Relaxed surfaces of Ba2ZnS3 (Pnma)

Miller indices refer to the conventional cell with roughly a = 12.1 Å, b = 4.2 Å, c = 12.7 Å. A slab's termination, or an adsorbate's site, needn't be the most stable one. Unless it was free, the lattice is the bulk crystal's, which may come from another functional.

A (013) slab with H added as an adsorbate (24 Ba, 1 H, 36 S and 12 Zn atoms, net moment 1 μB), relaxed in RPBE with the first 46 atoms held:
73
Lattice="12.2827 0 0 0 18.2628 0 0 0 23.9763" pbc="T T F"
S 9.297 2.545 7.122
Zn 8.925 4.858 7.052
S 6.797 5.738 7.114
S 9.127 11.677 7.122
Zn 9.499 13.989 7.052
S 11.627 14.869 7.114
Ba 6.037 2.704 7.172
Ba 8.229 8.544 7.179
Ba 0.104 11.835 7.172
Ba 10.195 17.675 7.179
S 1.632 9.06 7.385
S 4.51 18.191 7.385
S 10.525 6.324 7.66
S 7.899 15.456 7.66
Zn 2.805 1.357 7.823
Zn 3.336 10.488 7.823
S 3.199 3.643 7.943
S 2.943 12.775 7.943
S 0.647 0.649 8.166
S 5.494 9.78 8.166
Ba 0.029 3.861 8.299
Ba 6.112 12.992 8.299
Ba 3.894 6.983 8.398
Ba 2.248 16.114 8.398
Zn 9.12 2.039 9.524
Zn 9.304 11.17 9.524
Ba 12.241 8.509 10.076
S 8.968 8.886 10.095
Ba 6.183 17.64 10.076
S 9.456 18.017 10.095
S 6.879 2.632 10.216
S 11.545 11.764 10.216
Ba 8.343 5.635 10.366
Ba 10.081 14.766 10.366
S 1.653 5.81 10.602
S 4.488 14.942 10.602
S 10.63 3.321 10.874
S 7.794 12.453 10.874
Ba 3.939 3.496 11.11
Ba 2.202 12.628 11.11
S 5.403 6.499 11.261
S 0.738 15.63 11.261
S 3.314 0.245 11.382
Ba 0.042 0.623 11.4
S 2.827 9.377 11.382
Ba 6.099 9.754 11.4
Zn 3.164 7.079 11.955
Zn 2.973 16.213 11.962
Ba 8.392 2.143 13.069
Ba 10.035 11.256 13.081
Ba 12.275 5.276 13.179
Ba 6.182 14.378 13.178
S 11.628 8.467 13.307
S 6.797 17.585 13.302
S 9.089 5.469 13.541
S 9.348 14.601 13.536
S 1.807 2.704 13.582
Zn 9.468 7.753 13.66
Zn 8.957 16.887 13.656
S 4.393 11.92 13.81
S 10.656 0.055 14.096
S 5.501 3.352 14.142
S 7.763 9.182 14.086
Ba 4.104 0.552 14.315
Ba 6.213 6.391 14.287
S 2.964 6.516 14.301
Ba 2.095 9.674 14.3
Ba 12.184 15.539 14.311
S 0.665 12.505 14.353
Zn 2.792 13.381 14.426
S 3.162 15.7 14.352
Zn 3.318 4.136 14.693
H 2.996 3.752 16.232

A (013) slab with H added as an adsorbate (24 Ba, 1 H, 36 S and 12 Zn atoms, net moment 1 μB), relaxed in RPBE with the first 46 atoms held:
73
Lattice="12.2827 0 0 0 18.2628 0 0 0 23.9763" pbc="T T F"
S 9.297 2.545 7.122
Zn 8.925 4.858 7.052
S 6.797 5.738 7.114
S 9.127 11.677 7.122
Zn 9.499 13.989 7.052
S 11.627 14.869 7.114
Ba 6.037 2.704 7.172
Ba 8.229 8.544 7.179
Ba 0.104 11.835 7.172
Ba 10.195 17.675 7.179
S 1.632 9.06 7.385
S 4.51 18.191 7.385
S 10.525 6.324 7.66
S 7.899 15.456 7.66
Zn 2.805 1.357 7.823
Zn 3.336 10.488 7.823
S 3.199 3.643 7.943
S 2.943 12.775 7.943
S 0.647 0.649 8.166
S 5.494 9.78 8.166
Ba 0.029 3.861 8.299
Ba 6.112 12.992 8.299
Ba 3.894 6.983 8.398
Ba 2.248 16.114 8.398
Zn 9.12 2.039 9.524
Zn 9.304 11.17 9.524
Ba 12.241 8.509 10.076
S 8.968 8.886 10.095
Ba 6.183 17.64 10.076
S 9.456 18.017 10.095
S 6.879 2.632 10.216
S 11.545 11.764 10.216
Ba 8.343 5.635 10.366
Ba 10.081 14.766 10.366
S 1.653 5.81 10.602
S 4.488 14.942 10.602
S 10.63 3.321 10.874
S 7.794 12.453 10.874
Ba 3.939 3.496 11.11
Ba 2.202 12.628 11.11
S 5.403 6.499 11.261
S 0.738 15.63 11.261
S 3.314 0.245 11.382
Ba 0.042 0.623 11.4
S 2.827 9.377 11.382
Ba 6.099 9.754 11.4
Zn 3.168 7.081 11.952
Zn 2.98 16.219 11.98
Ba 8.403 2.12 13.084
Ba 10.053 11.275 13.059
Ba 12.232 5.224 13.164
Ba 6.165 14.506 13.199
S 11.596 8.425 13.3
S 6.829 17.602 13.313
S 9.058 5.456 13.539
S 9.346 14.583 13.562
Zn 9.437 7.741 13.667
Zn 8.992 16.876 13.672
S 1.731 2.773 13.814
S 4.575 11.727 14.021
S 0.768 12.411 14.044
S 10.698 0.031 14.091
S 7.754 9.188 14.109
Ba 4.035 0.538 14.306
Ba 6.221 6.395 14.309
S 2.968 6.544 14.347
Ba 1.962 9.588 14.321
Ba 12.261 15.469 14.283
S 3.232 15.675 14.314
S 5.472 3.369 14.352
Zn 3.339 4.226 14.424
H 5.423 11.532 15.055
Zn 2.75 13.324 15.143

A (013) slab with H added as an adsorbate (24 Ba, 1 H, 36 S and 12 Zn atoms), relaxed in RPBE with the first 46 atoms held:
73
Lattice="12.2827 0 0 0 18.2628 0 0 0 23.9763" pbc="T T F"
S 9.297 2.545 7.122
Zn 8.925 4.858 7.052
S 6.797 5.738 7.114
S 9.127 11.677 7.122
Zn 9.499 13.989 7.052
S 11.627 14.869 7.114
Ba 6.037 2.704 7.172
Ba 8.229 8.544 7.179
Ba 0.104 11.835 7.172
Ba 10.195 17.675 7.179
S 1.632 9.06 7.385
S 4.51 18.191 7.385
S 10.525 6.324 7.66
S 7.899 15.456 7.66
Zn 2.805 1.357 7.823
Zn 3.336 10.488 7.823
S 3.199 3.643 7.943
S 2.943 12.775 7.943
S 0.647 0.649 8.166
S 5.494 9.78 8.166
Ba 0.029 3.861 8.299
Ba 6.112 12.992 8.299
Ba 3.894 6.983 8.398
Ba 2.248 16.114 8.398
Zn 9.12 2.039 9.524
Zn 9.304 11.17 9.524
Ba 12.241 8.509 10.076
S 8.968 8.886 10.095
Ba 6.183 17.64 10.076
S 9.456 18.017 10.095
S 6.879 2.632 10.216
S 11.545 11.764 10.216
Ba 8.343 5.635 10.366
Ba 10.081 14.766 10.366
S 1.653 5.81 10.602
S 4.488 14.942 10.602
S 10.63 3.321 10.874
S 7.794 12.453 10.874
Ba 3.939 3.496 11.11
Ba 2.202 12.628 11.11
S 5.403 6.499 11.261
S 0.738 15.63 11.261
S 3.314 0.245 11.382
Ba 0.042 0.623 11.4
S 2.827 9.377 11.382
Ba 6.099 9.754 11.4
Zn 3.157 7.088 11.946
Zn 2.992 16.222 11.959
Ba 8.188 2.298 13.047
Ba 10.018 11.186 13.047
Ba 12.226 5.248 13.158
Ba 6.136 14.339 13.166
S 11.608 8.43 13.316
S 6.741 17.664 13.36
S 9.035 5.435 13.564
S 9.35 14.613 13.605
Zn 9.449 7.724 13.676
Zn 8.785 16.804 13.714
S 1.664 2.743 13.845
S 4.416 11.871 13.809
S 7.753 9.163 14.099
S 10.567 0.083 14.249
Ba 3.958 0.563 14.339
S 5.415 3.359 14.307
Ba 6.184 6.421 14.31
S 2.947 6.547 14.35
Ba 2.09 9.661 14.298
S 0.676 12.456 14.329
Ba 12.269 15.389 14.306
S 3.163 15.657 14.356
Zn 3.268 4.229 14.453
Zn 2.83 13.323 14.489
H 10.487 0.334 15.59

A (013) slab with H added as an adsorbate (24 Ba, 1 H, 36 S and 12 Zn atoms, net moment 1 μB), relaxed in RPBE with the first 46 atoms held:
73
Lattice="12.2827 0 0 0 18.2628 0 0 0 23.9763" pbc="T T F"
S 9.297 2.545 7.122
Zn 8.925 4.858 7.052
S 6.797 5.738 7.114
S 9.127 11.677 7.122
Zn 9.499 13.989 7.052
S 11.627 14.869 7.114
Ba 6.037 2.704 7.172
Ba 8.229 8.544 7.179
Ba 0.104 11.835 7.172
Ba 10.195 17.675 7.179
S 1.632 9.06 7.385
S 4.51 18.191 7.385
S 10.525 6.324 7.66
S 7.899 15.456 7.66
Zn 2.805 1.357 7.823
Zn 3.336 10.488 7.823
S 3.199 3.643 7.943
S 2.943 12.775 7.943
S 0.647 0.649 8.166
S 5.494 9.78 8.166
Ba 0.029 3.861 8.299
Ba 6.112 12.992 8.299
Ba 3.894 6.983 8.398
Ba 2.248 16.114 8.398
Zn 9.12 2.039 9.524
Zn 9.304 11.17 9.524
Ba 12.241 8.509 10.076
S 8.968 8.886 10.095
Ba 6.183 17.64 10.076
S 9.456 18.017 10.095
S 6.879 2.632 10.216
S 11.545 11.764 10.216
Ba 8.343 5.635 10.366
Ba 10.081 14.766 10.366
S 1.653 5.81 10.602
S 4.488 14.942 10.602
S 10.63 3.321 10.874
S 7.794 12.453 10.874
Ba 3.939 3.496 11.11
Ba 2.202 12.628 11.11
S 5.403 6.499 11.261
S 0.738 15.63 11.261
S 3.314 0.245 11.382
Ba 0.042 0.623 11.4
S 2.827 9.377 11.382
Ba 6.099 9.754 11.4
Zn 3.168 7.094 11.955
Zn 2.98 16.227 11.95
Ba 8.385 2.136 13.073
Ba 10.13 11.346 13.083
Ba 12.266 5.272 13.178
Ba 6.19 14.409 13.164
S 11.668 8.51 13.319
S 6.799 17.613 13.311
S 9.067 5.537 13.528
S 9.358 14.619 13.536
Zn 9.53 7.783 13.691
Zn 8.957 16.906 13.655
S 1.73 2.77 13.812
S 4.407 11.974 13.797
H 6.196 8.996 13.982
S 10.655 0.075 14.096
Ba 4.047 0.58 14.297
Ba 6.187 6.418 14.31
S 2.936 6.535 14.348
S 7.885 9.299 14.281
Ba 2.22 9.709 14.309
S 0.69 12.52 14.35
Ba 12.193 15.564 14.307
S 5.468 3.381 14.353
Zn 3.329 4.235 14.423
Zn 2.805 13.43 14.415
S 3.157 15.739 14.358

A (013) slab (24 Ba, 36 S and 12 Zn atoms), relaxed in RPBE with the first 46 atoms held:
72
Lattice="12.2827 0 0 0 18.2628 0 0 0 23.9763" pbc="T T F"
S 9.297 2.545 7.122
Zn 8.925 4.858 7.052
S 6.797 5.738 7.114
S 9.127 11.677 7.122
Zn 9.499 13.989 7.052
S 11.627 14.869 7.114
Ba 6.037 2.704 7.172
Ba 8.229 8.544 7.179
Ba 0.104 11.835 7.172
Ba 10.195 17.675 7.179
S 1.632 9.06 7.385
S 4.51 18.191 7.385
S 10.525 6.324 7.66
S 7.899 15.456 7.66
Zn 2.805 1.357 7.823
Zn 3.336 10.488 7.823
S 3.199 3.643 7.943
S 2.943 12.775 7.943
S 0.647 0.649 8.166
S 5.494 9.78 8.166
Ba 0.029 3.861 8.299
Ba 6.112 12.992 8.299
Ba 3.894 6.983 8.398
Ba 2.248 16.114 8.398
Zn 9.12 2.039 9.524
Zn 9.304 11.17 9.524
Ba 12.241 8.509 10.076
S 8.968 8.886 10.095
Ba 6.183 17.64 10.076
S 9.456 18.017 10.095
S 6.879 2.632 10.216
S 11.545 11.764 10.216
Ba 8.343 5.635 10.366
Ba 10.081 14.766 10.366
S 1.653 5.81 10.602
S 4.488 14.942 10.602
S 10.63 3.321 10.874
S 7.794 12.453 10.874
Ba 3.939 3.496 11.11
Ba 2.202 12.628 11.11
S 5.403 6.499 11.261
S 0.738 15.63 11.261
S 3.314 0.245 11.382
Ba 0.042 0.623 11.4
S 2.827 9.377 11.382
Ba 6.099 9.754 11.4
Zn 3.163 7.092 11.954
Zn 2.978 16.225 11.957
Ba 8.388 2.15 13.08
Ba 10.036 11.281 13.083
Ba 12.253 5.269 13.177
Ba 6.174 14.403 13.179
S 11.635 8.481 13.309
S 6.79 17.615 13.309
S 9.084 5.487 13.534
S 9.339 14.62 13.531
Zn 8.949 16.907 13.65
Zn 9.476 7.774 13.65
S 1.759 2.806 13.813
S 4.388 11.936 13.837
S 10.65 0.077 14.09
S 7.774 9.203 14.09
Ba 4.055 0.587 14.3
Ba 6.245 6.429 14.305
Ba 2.087 9.719 14.3
Ba 12.178 15.563 14.307
S 5.485 3.395 14.36
Zn 3.357 4.274 14.425
S 2.985 6.586 14.354
S 0.652 12.527 14.368
Zn 2.781 13.407 14.428
S 3.152 15.722 14.357
